Relaxed point defects in MgRu2O6 (P42/mnm)

Each is one defect in a periodic cell, named by the atoms that it adds and removes. Nearby atoms may have rearranged, and its site needn't be the most stable one. Unless it was free, the lattice is the bulk crystal's, which may come from another functional.

One interstitial Li atom (LiMg8O48Ru16, net moment 0.4 μB), relaxed in r2SCAN with the lattice free:
73
Lattice="9.1465 -0.0069 0 -4.5699 -4.6474 9.0155 0.0134 -18.6034 18.031" pbc="T T T"
O 0.951 -0.891 1.587
O 5.527 -0.909 1.57
O 8.285 -3.856 4.495
O 3.698 -3.84 4.494
Mg 6.856 -2.356 4.501
Ru 0.015 -4.665 6.033
Ru 4.561 -4.658 6.033
O 3.233 -6.073 6.067
O 7.833 -6.101 6.076
O 1.343 -3.251 6.067
O 5.89 -3.228 6.076
O 0.958 -5.556 7.443
O 5.53 -5.551 7.425
Ru 2.286 -6.965 7.47
Ru 6.856 -6.958 7.467
Mg 4.397 -9.285 9.014
O 1.452 -7.798 9.015
O 5.917 -7.762 9.017
O 3.153 -6.155 9.015
O -1.44 -6.142 9.016
Mg -0.001 -4.656 9.015
Mg 4.577 -4.667 9.015
Li 6.865 -9.316 9.09
O 5.579 -10.168 10.499
O -0.996 -8.457 10.499
O 0.978 -10.231 10.613
O 3.605 -8.394 10.613
Ru 2.285 -6.966 10.561
Ru -2.292 -6.942 10.567
O -1.329 -10.741 11.947
O 3.289 -10.749 11.929
O -3.234 -7.877 11.947
O 1.294 -7.876 11.929
Ru -0.014 -9.314 11.971
Ru 4.597 -9.311 11.971
O 8.294 -13.157 13.541
O 3.705 -13.141 13.542
Mg 6.864 -11.657 13.531
Mg 2.297 -11.621 13.517
O -3.692 -10.13 13.509
O 0.868 -10.121 13.51
O 3.244 -15.394 15.097
O 7.863 -15.406 15.114
Ru 0.029 -13.961 15.076
Ru 4.561 -13.965 15.076
O 1.346 -12.533 15.097
O 5.874 -12.528 15.114
O 5.556 -14.886 16.428
O -0.966 -13.041 16.428
Ru 2.303 -16.321 16.482
Ru 6.874 -16.314 16.485
O 1.005 -14.819 16.543
O 3.584 -13.108 16.543
O 1.453 -17.13 18.032
O 6.007 -17.124 18.031
O -1.439 -15.474 18.03
O 3.243 -15.517 18.032
Mg -4.383 -13.987 18.03
O -0.943 -17.716 19.601
O 3.632 -17.733 19.618
Ru -2.272 -16.307 19.577
Ru 2.305 -16.33 19.583
O -1.33 -20.021 20.978
O 3.271 -20.047 20.972
Ru -0.004 -18.608 21.015
Ru 4.6 -18.62 21.015
O -3.22 -17.2 20.978
O 1.326 -17.181 20.972
Mg 2.303 -20.924 22.546
O -3.685 -19.433 22.558
O 0.873 -19.423 22.556
O -0.941 -22.376 25.456
O 3.632 -22.37 25.474
